Relaxed point defects in Zr2ON2 (Ibca)

Each is one defect in a periodic cell, named by the atoms that it adds and removes. Nearby atoms may have rearranged, and its site needn't be the most stable one. Unless it was free, the lattice is the bulk crystal's, which may come from another functional.

Zr in place of one N atom (N31O16Zr33, charge +3, atomic moments summing to 1.4 μB), loosely relaxed in r2SCAN:
80
Lattice="0 -10.099 0 0 0 10.1575 -10.1608 0 0" pbc="T T T"
Zr -5.03 -7.608 0.362
Zr -10.129 -2.534 0.38
N -6.562 -8.91 1.066
N -3.59 -6.235 1.115
N -8.506 -3.847 1.092
N -1.511 -1.187 1.095
O -8.972 -6.602 1.203
O -3.971 -3.42 1.232
O -1.01 -8.483 1.253
O -6.126 -1.578 1.251
N -3.798 -9.017 1.493
N -1.246 -3.944 1.467
N -8.914 -1.05 1.493
Zr -7.392 -5.217 2.356
Zr -7.742 -7.977 2.514
Zr -2.532 -7.629 2.531
Zr -2.521 -2.473 2.505
Zr -5.32 -0.018 2.517
Zr -0.374 -0.025 2.532
Zr -10.066 -5.04 2.554
Zr -4.491 -5.006 2.582
Zr -7.675 -2.301 2.558
N -6.24 -4.001 3.539
N -3.805 -1.095 3.54
N -8.971 -9.145 3.631
N -1.247 -6.185 3.579
O -6.141 -8.568 3.798
O -3.972 -6.666 3.842
O -9.093 -3.522 3.8
O -1.031 -1.62 3.812
N -1.542 -8.928 3.937
N -8.505 -6.312 3.895
N -3.446 -3.84 3.966
N -6.579 -1.203 3.962
Zr -10.14 -7.601 4.668
Zr -5.032 -2.533 4.658
Zr -7.593 -9.872 5.128
Zr -2.519 -5.364 5.119
Zr -2.525 -0.288 5.087
Zr -7.612 -4.785 5.254
Zr -5.07 -7.598 5.468
Zr -0.001 -2.543 5.484
N -3.529 -8.932 6.196
N -6.601 -6.259 6.232
N -1.53 -3.881 6.198
N -8.612 -1.21 6.198
O -9.093 -8.539 6.319
O -1.054 -6.672 6.304
O -6.124 -3.487 6.278
O -4.014 -1.615 6.312
N -6.297 -9.03 6.587
N -3.824 -6.175 6.596
N -8.92 -3.959 6.637
N -1.227 -1.114 6.585
Zr -7.608 -7.657 7.583
Zr -2.529 -7.6 7.598
Zr -5.339 -5.062 7.592
Zr -0.364 -5.061 7.594
Zr -7.597 -2.489 7.594
Zr -2.524 -2.523 7.609
Zr -9.849 -0.021 7.61
Zr -4.736 -0.022 7.6
N -8.977 -6.227 8.479
N -1.226 -9.011 8.621
N -3.819 -3.955 8.62
N -6.3 -1.099 8.613
O -4.028 -8.501 8.895
O -6.166 -6.626 8.929
N -6.577 -3.841 8.936
O -1.042 -3.458 8.9
O -9.081 -1.605 8.896
N -8.604 -8.936 9.02
N -1.544 -6.247 9.024
N -3.523 -1.186 9.011
Zr -10.154 -7.591 9.723
Zr -5.061 -2.534 9.733
Zr -7.698 -5.298 9.774
Zr -2.514 -9.839 10.121
Zr -2.54 -4.777 10.104
Zr -7.588 -0.288 10.09

Zr in place of one N atom (N31O16Zr33, charge +5), loosely relaxed in r2SCAN:
80
Lattice="0 -10.099 0 0 0 10.1575 -10.1608 0 0" pbc="T T T"
Zr -2.505 -9.841 0.023
Zr -2.539 -4.828 0.049
Zr -7.592 -0.299 0.044
Zr -7.416 -5.588 0.252
Zr -4.988 -7.72 0.419
Zr -0.136 -2.424 0.548
N -8.596 -3.941 1.012
N -3.634 -6.258 1.149
N -6.601 -8.891 1.181
N -1.579 -1.156 1.237
O -1.005 -8.494 1.278
O -8.936 -6.69 1.309
O -4.009 -3.468 1.296
O -6.12 -1.6 1.276
N -3.795 -9.068 1.55
N -1.226 -3.945 1.574
N -8.919 -1.127 1.564
Zr -7.604 -2.549 2.543
Zr -2.516 -7.622 2.568
Zr -9.815 -5.072 2.569
Zr -4.662 -5.039 2.642
Zr -2.527 -2.545 2.601
Zr -5.359 -0.04 2.57
Zr -0.316 -0.01 2.598
Zr -7.636 -7.71 2.681
N -1.218 -6.18 3.54
N -6.32 -4.075 3.463
N -8.892 -9.033 3.579
N -3.813 -1.126 3.6
O -6.1 -8.55 3.882
O -4 -6.685 3.875
O -9.07 -3.501 3.853
O -1.025 -1.627 3.888
N -1.531 -8.949 3.967
N -8.602 -6.265 3.998
N -3.519 -3.924 3.958
N -6.617 -1.252 4.001
Zr -5.027 -2.543 4.644
Zr -0.003 -7.614 4.67
Zr -7.58 -9.802 5.09
Zr -2.549 -5.41 5.067
Zr -7.588 -4.827 5.083
Zr -2.503 -0.326 5.114
Zr -5.055 -7.607 5.539
Zr -10.145 -2.548 5.54
N -3.516 -8.961 6.228
N -1.522 -3.951 6.216
N -8.613 -1.14 6.183
O -1.12 -6.792 6.277
N -6.609 -6.26 6.266
O -6.031 -3.518 6.264
O -3.998 -1.659 6.35
O -9.082 -8.496 6.363
N -3.821 -6.186 6.649
N -6.305 -9.042 6.662
N -8.851 -3.898 6.75
N -1.204 -1.153 6.653
Zr -7.239 -2.179 7.287
Zr -0.495 -5.274 7.486
Zr -2.557 -7.662 7.641
Zr -7.583 -7.615 7.638
Zr -5.35 -5.094 7.646
Zr -2.5 -2.566 7.645
Zr -4.67 -0.022 7.635
Zr -9.82 -0.002 7.652
N -1.203 -9.031 8.674
N -8.899 -6.056 8.74
N -3.797 -3.984 8.7
N -6.226 -1.069 8.68
O -3.995 -8.564 8.939
Zr -8.705 -3.889 8.872
O -0.867 -3.522 8.938
O -8.966 -1.692 8.908
O -6.085 -6.639 9.016
N -1.544 -6.271 9.016
N -6.652 -3.845 8.999
N -8.592 -8.929 9.073
N -3.465 -1.225 9.05
Zr -10.135 -7.612 9.79
Zr -4.995 -2.531 9.789

Zr in place of one N atom (N31O16Zr33, charge +7), loosely relaxed in r2SCAN:
80
Lattice="0 -10.099 0 0 0 10.1575 -10.1608 0 0" pbc="T T T"
Zr -5.039 -7.638 0.336
Zr -0.057 -2.525 0.356
N -6.596 -8.948 1.101
N -3.629 -6.246 1.122
N -1.522 -1.15 1.081
N -8.719 -4.094 1.181
O -4.04 -3.43 1.227
O -0.908 -8.368 1.297
O -6.142 -1.587 1.284
O -6.466 -6.249 1.37
N -3.797 -9.027 1.478
N -1.351 -3.898 1.463
N -8.948 -1.124 1.483
Zr -2.572 -7.604 2.521
Zr -7.556 -5.081 2.499
Zr -2.613 -2.395 2.462
Zr -5.293 -0.034 2.505
Zr -0.365 -0.028 2.524
Zr -7.616 -8.025 2.625
Zr -4.528 -4.982 2.601
Zr -7.651 -2.19 2.635
Zr -0.201 -4.722 2.842
N -6.255 -3.96 3.503
N -8.935 -9.145 3.615
N -1.327 -6.176 3.624
N -3.826 -1.081 3.573
N -8.676 -6.293 3.651
O -6.118 -8.56 3.816
O -4.04 -6.652 3.835
O -1.043 -1.67 3.786
N -1.541 -8.939 3.921
N -3.473 -3.847 3.919
O -9.013 -3.465 3.899
N -6.576 -1.171 4.003
Zr -0.064 -7.63 4.658
Zr -5.022 -2.497 4.69
Zr -2.546 -0.266 5.104
Zr -7.626 -9.865 5.196
Zr -2.592 -5.362 5.162
Zr -7.649 -4.703 5.379
Zr -5.103 -7.592 5.491
Zr -0.053 -2.493 5.525
N -3.578 -8.927 6.186
N -6.702 -6.256 6.21
N -1.559 -3.881 6.187
N -8.648 -1.193 6.224
O -9.133 -8.521 6.312
O -1.1 -6.673 6.304
O -6.186 -3.477 6.273
O -4.046 -1.612 6.322
N -6.342 -9.004 6.621
N -3.897 -6.177 6.607
N -1.266 -1.1 6.603
N -8.966 -3.944 6.705
Zr -7.665 -7.647 7.6
Zr -2.589 -7.59 7.578
Zr -5.362 -5.05 7.592
Zr -0.402 -5.065 7.621
Zr -2.566 -2.532 7.609
Zr -7.65 -2.442 7.634
Zr -9.881 -0.018 7.609
Zr -4.786 -0.015 7.598
N -1.284 -9.005 8.598
N -9.009 -6.2 8.615
N -3.881 -3.944 8.612
N -6.343 -1.087 8.638
O -4.067 -8.522 8.89
O -6.172 -6.609 8.903
O -1.103 -3.474 8.903
O -9.135 -1.601 8.907
N -8.669 -8.929 9.039
N -1.621 -6.251 9.002
N -6.643 -3.819 8.958
N -3.566 -1.194 9.012
Zr -0.147 -7.67 9.658
Zr -5.091 -2.504 9.739
Zr -7.641 -5.293 9.76
Zr -2.577 -9.863 10.084
Zr -2.609 -4.784 10.086
Zr -7.645 -0.283 10.101

Zr in place of one N atom (N31O16Zr33, charge -1), loosely relaxed in r2SCAN:
80
Lattice="0 -10.099 0 0 0 10.1575 -10.1608 0 0" pbc="T T T"
Zr -5.057 -7.561 0.38
Zr -10.156 -2.529 0.431
N -6.536 -8.979 1.026
N -3.54 -6.226 1.11
N -8.631 -3.867 1.138
N -1.545 -1.188 1.134
O -1.029 -8.502 1.246
O -4.023 -3.45 1.245
O -6.128 -1.617 1.227
O -9.18 -6.603 1.29
N -6.327 -6.159 1.444
N -3.809 -9.018 1.497
N -8.91 -1.092 1.544
N -1.232 -3.964 1.552
Zr -7.654 -7.652 2.245
Zr -5.394 -10.069 2.53
Zr -2.558 -7.589 2.477
Zr -4.797 -5.071 2.542
Zr -7.575 -2.575 2.483
Zr -2.55 -2.525 2.538
Zr -9.883 -5.043 2.574
Zr -0.299 -0.004 2.56
N -6.302 -3.932 3.506
N -3.84 -1.112 3.539
N -8.957 -8.921 3.623
N -1.245 -6.172 3.565
O -6.134 -8.465 3.732
O -4.005 -6.643 3.815
O -1.039 -1.621 3.839
N -1.682 -8.994 3.862
N -3.538 -3.877 3.941
O -9.105 -3.536 3.874
N -6.591 -1.232 3.901
Zr -5.075 -2.542 4.637
Zr -0.306 -7.685 4.74
Zr -7.645 -10.042 5.048
Zr -7.723 -7.42 4.975
Zr -2.543 -5.307 5.075
Zr -7.617 -4.637 5.13
Zr -2.57 -0.332 5.09
Zr -4.961 -7.535 5.489
Zr -0.017 -2.529 5.534
N -3.497 -8.928 6.227
N -6.519 -6.133 6.244
N -1.548 -3.869 6.211
O -6.119 -3.383 6.339
O -4.025 -1.596 6.315
N -8.651 -1.211 6.263
O -9.196 -8.47 6.369
O -1.129 -6.66 6.371
N -6.373 -8.951 6.475
N -3.784 -6.107 6.625
N -1.243 -1.09 6.611
N -8.942 -3.877 6.696
Zr -9.843 -10.054 7.633
Zr -4.793 -10.092 7.585
Zr -0.281 -5.093 7.561
Zr -5.384 -5.043 7.588
Zr -2.524 -2.524 7.641
Zr -2.565 -7.56 7.67
Zr -7.612 -7.528 7.728
Zr -7.632 -2.525 7.653
N -1.252 -8.995 8.645
N -6.323 -1.065 8.612
N -8.914 -6.129 8.682
N -3.807 -3.921 8.652
O -4.062 -8.51 8.884
O -6.061 -6.598 8.919
O -1.035 -3.448 8.918
O -9.118 -1.586 8.939
N -1.544 -6.223 9.046
N -3.542 -1.152 8.993
N -8.64 -8.915 9.095
N -6.6 -3.832 9.05
Zr -5.056 -2.514 9.73
Zr -0.025 -7.563 9.756
Zr -7.603 -5.274 10.147
Zr -7.623 -0.313 10.141
Zr -2.535 -9.839 10.155
Zr -2.531 -4.757 10.15

Zr in place of one N atom (N31O16Zr33, charge -3), loosely relaxed in r2SCAN:
80
Lattice="0 -10.099 0 0 0 10.1575 -10.1608 0 0" pbc="T T T"
Zr -10.019 -2.662 0.35
Zr -5.099 -7.516 0.401
N -6.564 -8.898 1.056
N -3.56 -6.21 1.105
N -8.562 -3.903 1.148
N -1.546 -1.159 1.115
O -0.993 -8.479 1.245
O -8.943 -6.636 1.165
O -3.906 -3.352 1.206
O -6.059 -1.523 1.243
N -3.805 -8.99 1.492
N -1.245 -3.947 1.495
N -8.886 -1.086 1.48
Zr -7.3 -5.282 2.331
Zr -7.711 -7.951 2.514
Zr -2.52 -7.605 2.545
Zr -9.961 -5.054 2.546
Zr -4.568 -5.004 2.519
Zr -7.503 -2.477 2.453
Zr -2.493 -2.489 2.5
Zr -0.333 -0.058 2.503
Zr -5.305 -0.01 2.537
N -1.243 -6.183 3.564
N -6.261 -3.977 3.638
N -3.801 -1.081 3.561
N -8.974 -9.152 3.659
O -6.115 -8.622 3.826
O -9.112 -3.523 3.801
O -1.014 -1.611 3.809
N -1.557 -8.94 3.918
O -3.95 -6.718 3.862
N -8.529 -6.331 3.896
N -3.455 -3.835 3.992
N -6.569 -1.216 3.967
Zr -10.112 -7.574 4.66
Zr -5.078 -2.565 4.685
Zr -7.596 -9.925 5.106
Zr -2.507 -5.353 5.09
Zr -2.534 -0.264 5.072
Zr -7.58 -4.799 5.185
Zr -5.059 -7.602 5.458
Zr -10.148 -2.545 5.462
N -3.523 -8.92 6.215
N -6.571 -6.292 6.212
N -1.532 -3.867 6.212
N -8.651 -1.217 6.206
O -9.095 -8.55 6.324
O -1.046 -6.68 6.31
O -6.11 -3.503 6.328
O -4.054 -1.581 6.335
N -8.937 -3.947 6.541
N -6.299 -9.066 6.575
N -3.811 -6.155 6.593
N -1.257 -1.091 6.574
Zr -7.608 -7.642 7.577
Zr -2.518 -7.558 7.601
Zr -5.367 -5.071 7.58
Zr -2.561 -2.507 7.596
Zr -9.858 -0.007 7.582
Zr -4.764 -0.018 7.641
Zr -0.298 -4.948 7.699
Zr -7.755 -2.618 7.726
N -9.003 -6.314 8.403
N -1.232 -8.989 8.617
N -3.826 -3.97 8.606
N -6.331 -1.12 8.644
O -4.036 -8.477 8.903
O -6.179 -6.643 8.903
N -6.538 -3.857 8.908
O -1.153 -3.363 8.912
O -9.16 -1.486 8.89
N -8.592 -8.932 9.021
N -1.543 -6.203 9.035
N -3.531 -1.179 9.024
Zr -10.129 -7.581 9.695
Zr -5.102 -2.605 9.742
Zr -7.815 -5.185 9.757
Zr -2.524 -9.829 10.139
Zr -2.538 -4.736 10.132
Zr -7.602 -0.277 10.109

Zr in place of one N atom (N31O16Zr33, charge +2, atomic moments summing to 0.8 μB), loosely relaxed in r2SCAN:
80
Lattice="0 -10.099 0 0 0 10.1575 -10.1608 0 0" pbc="T T T"
Zr -5.03 -7.559 0.386
Zr -0.007 -2.51 0.428
N -6.538 -8.987 1.015
N -3.546 -6.215 1.115
N -8.629 -3.855 1.123
N -1.538 -1.178 1.138
O -1.028 -8.502 1.248
O -4.021 -3.453 1.235
O -6.129 -1.619 1.22
O -9.178 -6.596 1.285
N -3.814 -8.996 1.508
N -6.344 -6.175 1.482
N -1.233 -3.962 1.543
N -8.904 -1.082 1.558
Zr -7.644 -7.689 2.201
Zr -5.384 -10.075 2.519
Zr -2.548 -7.571 2.467
Zr -4.782 -5.062 2.54
Zr -9.909 -5.021 2.531
Zr -7.586 -2.56 2.47
Zr -2.554 -2.515 2.532
Zr -0.302 -0.001 2.552
N -6.303 -3.929 3.521
N -3.837 -1.108 3.53
N -8.949 -8.882 3.65
N -1.216 -6.171 3.592
O -6.15 -8.437 3.736
O -3.998 -6.641 3.811
O -1.039 -1.616 3.836
N -1.67 -8.987 3.872
N -3.529 -3.877 3.931
O -9.1 -3.546 3.853
N -6.584 -1.231 3.891
Zr -5.038 -2.53 4.634
Zr -0.335 -7.694 4.747
Zr -7.705 -7.447 5.016
Zr -7.624 -10.087 5.066
Zr -2.542 -5.298 5.087
Zr -7.588 -4.514 5.128
Zr -2.558 -0.341 5.084
Zr -4.9 -7.592 5.478
Zr -0.046 -2.535 5.517
N -3.478 -8.929 6.229
N -6.587 -6.113 6.17
N -1.551 -3.868 6.23
O -6.132 -3.392 6.332
O -4.029 -1.592 6.31
N -8.662 -1.227 6.253
O -9.165 -8.433 6.388
O -1.109 -6.626 6.379
N -6.358 -8.941 6.477
N -3.824 -6.134 6.609
N -1.245 -1.094 6.608
N -8.935 -3.921 6.654
Zr -9.864 -10.07 7.634
Zr -0.309 -5.053 7.623
Zr -5.391 -5.023 7.595
Zr -2.533 -2.517 7.64
Zr -4.777 -0.008 7.599
Zr -2.555 -7.557 7.678
Zr -7.652 -2.532 7.684
Zr -7.584 -7.628 7.823
N -1.252 -8.992 8.644
N -3.824 -3.935 8.629
N -6.332 -1.08 8.597
N -8.901 -6.151 8.66
O -4.056 -8.507 8.89
O -6.082 -6.611 8.901
O -1.054 -3.443 8.929
O -9.124 -1.589 8.939
N -6.607 -3.853 9.033
N -3.55 -1.156 9.001
N -8.637 -8.933 9.092
N -1.541 -6.218 9.055
Zr -5.062 -2.519 9.727
Zr -0.035 -7.556 9.755
Zr -2.548 -4.745 10.149
Zr -7.617 -0.339 10.144
Zr -2.534 -9.838 10.156
Zr -7.622 -5.28 10.15

Zr in place of one N atom (N31O16Zr33, charge +4, atomic moments summing to 0.7 μB), loosely relaxed in r2SCAN:
80
Lattice="0 -10.099 0 0 0 10.1575 -10.1608 0 0" pbc="T T T"
Zr -2.512 -9.843 0.018
Zr -2.532 -4.832 0.048
Zr -7.595 -0.292 0.042
Zr -7.432 -5.575 0.222
Zr -4.992 -7.717 0.418
Zr -0.136 -2.42 0.559
N -8.591 -3.932 1.001
N -3.632 -6.257 1.15
N -6.601 -8.89 1.184
N -1.585 -1.153 1.242
O -1.003 -8.49 1.28
O -8.94 -6.689 1.303
O -4.009 -3.466 1.302
O -6.117 -1.601 1.275
N -3.794 -9.064 1.549
N -1.229 -3.947 1.579
N -8.92 -1.123 1.577
Zr -7.601 -2.549 2.54
Zr -2.516 -7.617 2.568
Zr -9.812 -5.072 2.56
Zr -4.671 -5.033 2.641
Zr -2.534 -2.546 2.607
Zr -5.362 -0.041 2.568
Zr -0.317 -0.008 2.603
Zr -7.637 -7.714 2.684
N -1.217 -6.178 3.542
N -6.318 -4.063 3.472
N -8.891 -9.038 3.587
N -3.814 -1.121 3.604
O -9.079 -3.505 3.832
O -6.096 -8.549 3.882
O -4.001 -6.682 3.875
O -1.027 -1.626 3.889
N -1.532 -8.944 3.969
N -8.599 -6.27 3.988
N -3.522 -3.923 3.963
N -6.617 -1.246 3.973
Zr -10.157 -7.612 4.672
Zr -5.046 -2.535 4.652
Zr -7.573 -9.826 5.114
Zr -2.55 -5.408 5.071
Zr -7.59 -4.835 5.091
Zr -2.503 -0.327 5.12
Zr -5.058 -7.609 5.542
Zr -10.139 -2.553 5.533
N -3.52 -8.966 6.229
N -1.527 -3.951 6.22
N -8.638 -1.148 6.178
O -1.117 -6.794 6.281
N -6.605 -6.262 6.264
O -5.991 -3.564 6.261
O -3.974 -1.666 6.348
O -9.081 -8.499 6.365
N -6.306 -9.023 6.662
N -3.816 -6.193 6.651
N -8.86 -3.948 6.692
N -1.205 -1.153 6.653
Zr -7.216 -2.201 7.272
Zr -0.474 -5.268 7.485
Zr -2.56 -7.669 7.642
Zr -7.583 -7.606 7.638
Zr -2.493 -2.567 7.646
Zr -4.695 -0.047 7.626
Zr -5.341 -5.101 7.655
Zr -9.824 -0.006 7.655
N -1.206 -9.031 8.678
N -8.892 -6.034 8.725
N -3.781 -3.989 8.704
N -6.235 -1.061 8.712
Zr -8.685 -3.808 8.829
O -4.001 -8.569 8.938
O -0.856 -3.518 8.937
O -9.034 -1.633 8.949
O -6.091 -6.661 9.01
N -1.541 -6.273 9.016
N -6.611 -3.884 9.036
N -3.469 -1.227 9.048
N -8.594 -8.909 9.078
Zr -10.135 -7.6 9.789
Zr -5.002 -2.539 9.794

Zr in place of one N atom (N31O16Zr33, charge +6, atomic moments summing to 0.5 μB), relaxed in r2SCAN:
80
Lattice="0 -10.099 0 0 0 10.1575 -10.1608 0 0" pbc="T T T"
Zr -2.498 -9.854 0.017
Zr -2.547 -4.83 0.049
Zr -7.591 -0.282 0.043
Zr -7.49 -5.658 0.225
Zr -4.947 -7.748 0.389
Zr -0.147 -2.43 0.556
N -8.58 -3.98 0.975
N -3.671 -6.257 1.145
N -6.601 -8.836 1.173
N -1.574 -1.157 1.239
O -1.007 -8.497 1.28
O -8.939 -6.713 1.325
O -4.004 -3.459 1.299
O -6.119 -1.575 1.274
N -3.789 -9.076 1.54
N -1.226 -3.946 1.58
N -8.915 -1.137 1.564
Zr -7.594 -2.552 2.537
Zr -2.515 -7.628 2.577
Zr -9.822 -5.076 2.574
Zr -2.526 -2.539 2.599
Zr -5.352 -0.038 2.572
Zr -0.317 -0.019 2.598
Zr -7.656 -7.736 2.722
Zr -4.64 -5.018 2.66
N -1.222 -6.184 3.54
N -6.316 -4.097 3.454
N -8.896 -9.042 3.592
N -3.815 -1.118 3.599
O -9.066 -3.505 3.837
O -6.103 -8.561 3.888
O -4.002 -6.682 3.876
O -1.025 -1.623 3.888
N -1.532 -8.948 3.965
N -8.606 -6.274 4.005
N -3.51 -3.915 3.963
N -6.619 -1.266 4
Zr -5.02 -2.539 4.645
Zr -0.013 -7.612 4.679
Zr -7.578 -9.814 5.098
Zr -2.546 -5.409 5.077
Zr -7.582 -4.833 5.081
Zr -2.502 -0.324 5.115
Zr -5.048 -7.604 5.538
Zr -10.147 -2.545 5.533
N -3.515 -8.959 6.228
N -1.52 -3.95 6.22
N -8.616 -1.143 6.183
O -1.113 -6.779 6.284
N -6.606 -6.264 6.269
O -6.021 -3.527 6.255
O -4.001 -1.659 6.349
O -9.079 -8.492 6.367
N -6.305 -9.048 6.666
N -3.819 -6.187 6.651
N -8.847 -3.901 6.743
N -1.204 -1.155 6.653
Zr -7.204 -2.164 7.261
Zr -0.496 -5.26 7.497
Zr -2.549 -7.661 7.631
Zr -7.57 -7.635 7.624
Zr -5.353 -5.092 7.648
Zr -2.502 -2.568 7.644
Zr -4.661 -0.03 7.634
Zr -9.823 -0.002 7.651
N -1.202 -9.033 8.674
N -3.802 -3.987 8.705
N -6.226 -1.06 8.68
N -8.892 -6.013 8.783
Zr -8.705 -3.811 8.838
O -3.984 -8.571 8.93
O -0.865 -3.518 8.939
O -8.969 -1.669 8.912
O -6.104 -6.626 9.033
N -1.545 -6.272 9.019
N -6.67 -3.83 8.981
N -3.468 -1.23 9.05
N -8.594 -8.91 9.079
Zr -10.155 -7.621 9.798
Zr -5.001 -2.533 9.793

Zr in place of one N atom (N31O16Zr33, charge -2, atomic moments summing to 0.7 μB), loosely relaxed in r2SCAN:
80
Lattice="0 -10.099 0 0 0 10.1575 -10.1608 0 0" pbc="T T T"
Zr -5.095 -7.53 0.392
Zr -10.098 -2.56 0.403
N -8.607 -3.875 1.047
N -6.568 -8.898 1.059
N -3.573 -6.211 1.109
N -1.533 -1.167 1.121
O -1.007 -8.486 1.247
O -9.001 -6.625 1.197
O -3.921 -3.352 1.207
O -6.073 -1.531 1.229
N -3.806 -9.001 1.496
N -1.269 -3.934 1.492
N -8.895 -1.059 1.488
Zr -7.353 -5.245 2.355
Zr -7.703 -7.917 2.514
Zr -2.54 -7.61 2.544
Zr -10.004 -5.061 2.52
Zr -4.606 -4.996 2.524
Zr -7.525 -2.485 2.454
Zr -2.52 -2.497 2.519
Zr -5.324 -0.008 2.531
Zr -0.338 -0.033 2.528
N -1.257 -6.183 3.565
N -3.8 -1.073 3.562
N -8.977 -9.138 3.653
N -6.261 -3.957 3.66
O -6.113 -8.618 3.833
O -9.108 -3.539 3.804
O -1.017 -1.613 3.823
N -1.565 -8.939 3.924
O -3.965 -6.704 3.859
N -8.548 -6.324 3.916
N -3.461 -3.832 3.983
N -6.576 -1.206 3.952
Zr -10.112 -7.577 4.65
Zr -5.071 -2.552 4.67
Zr -7.583 -9.895 5.081
Zr -2.534 -5.354 5.066
Zr -2.524 -0.284 5.077
Zr -7.595 -4.792 5.186
Zr -5.065 -7.594 5.46
Zr -10.14 -2.557 5.481
N -3.522 -8.928 6.211
N -6.579 -6.275 6.209
N -1.531 -3.878 6.19
N -8.617 -1.206 6.197
O -9.106 -8.545 6.332
O -1.054 -6.674 6.315
O -6.099 -3.468 6.326
O -4.019 -1.597 6.339
N -6.304 -9.051 6.585
N -3.812 -6.159 6.592
N -8.928 -3.937 6.637
N -1.229 -1.112 6.593
Zr -7.618 -7.634 7.561
Zr -2.538 -7.587 7.607
Zr -5.361 -5.068 7.577
Zr -0.355 -5.061 7.588
Zr -7.624 -2.514 7.611
Zr -2.533 -2.518 7.615
Zr -9.839 -0.018 7.602
Zr -4.744 -0.018 7.628
N -8.978 -6.253 8.467
N -1.226 -9.007 8.62
N -3.813 -3.974 8.611
N -6.311 -1.099 8.631
O -4.03 -8.492 8.902
O -6.142 -6.646 8.877
N -6.579 -3.845 8.897
O -1.052 -3.446 8.891
O -9.105 -1.586 8.887
N -8.6 -8.938 9.011
N -1.545 -6.233 9.029
N -3.52 -1.193 9.027
Zr -10.139 -7.58 9.715
Zr -5.096 -2.602 9.745
Zr -7.68 -5.281 9.822
Zr -2.527 -9.829 10.148
Zr -2.538 -4.755 10.136
Zr -7.599 -0.276 10.121
